Relaxed surfaces of Ti3B4Zn (P-6m2)

Miller indices refer to the conventional cell with roughly a = 3.0 Å, c = 10.6 Å. A slab's termination, or an adsorbate's site, needn't be the most stable one. Unless it was free, the lattice is the bulk crystal's, which may come from another functional.

A (0001) slab (4 B, 3 Ti and 1 Zn atoms), relaxed in RPBE with the first 4 atoms held:
8
Lattice="3.0426 0 0 -1.5213 2.635 0 0 0 23.3889" pbc="T T F"
Ti 0 0 6.103
B 1.521 0.878 7.654
B 0 1.757 7.651
Ti 0 0 9.292
B 1.521 0.878 10.941
B 0 1.757 10.93
Ti 0 0 12.502
Zn 0 1.757 14.706

A (0001) slab with CO added as an adsorbate (16 B, 1 C, 1 O, 12 Ti and 4 Zn atoms), relaxed in RPBE with the first 16 atoms held:
34
Lattice="6.0852 0 0 -3.0426 5.27 0 0 0 23.3889" pbc="T T F"
Zn 0 1.757 6.186
Zn 3.043 1.757 6.186
Zn -1.521 4.392 6.186
Zn 1.521 4.392 6.186
Ti 0 0 8.39
Ti 3.043 0 8.39
Ti -1.521 2.635 8.39
Ti 1.521 2.635 8.39
B 1.521 0.878 9.953
B 4.564 0.878 9.953
B 0 1.757 9.962
B 3.043 1.757 9.962
B 0 3.513 9.953
B 3.043 3.513 9.953
B -1.521 4.392 9.962
B 1.521 4.392 9.962
Ti 0 0.003 11.609
Ti -1.513 2.634 11.601
Ti 1.513 2.634 11.601
Ti 0 5.269 11.605
B 3.043 1.758 13.207
B 3.043 3.505 13.174
B -1.517 4.391 13.244
B 1.517 4.391 13.244
B 1.518 0.876 13.252
B 4.567 0.876 13.252
B 0 1.758 13.271
B 0 3.523 13.254
Ti 3.043 0.087 14.814
Ti 1.544 2.643 14.797
Ti 4.541 2.643 14.797
Ti 3.043 5.134 14.854
C 3.043 3.522 16.06
O 3.043 2.175 16.277
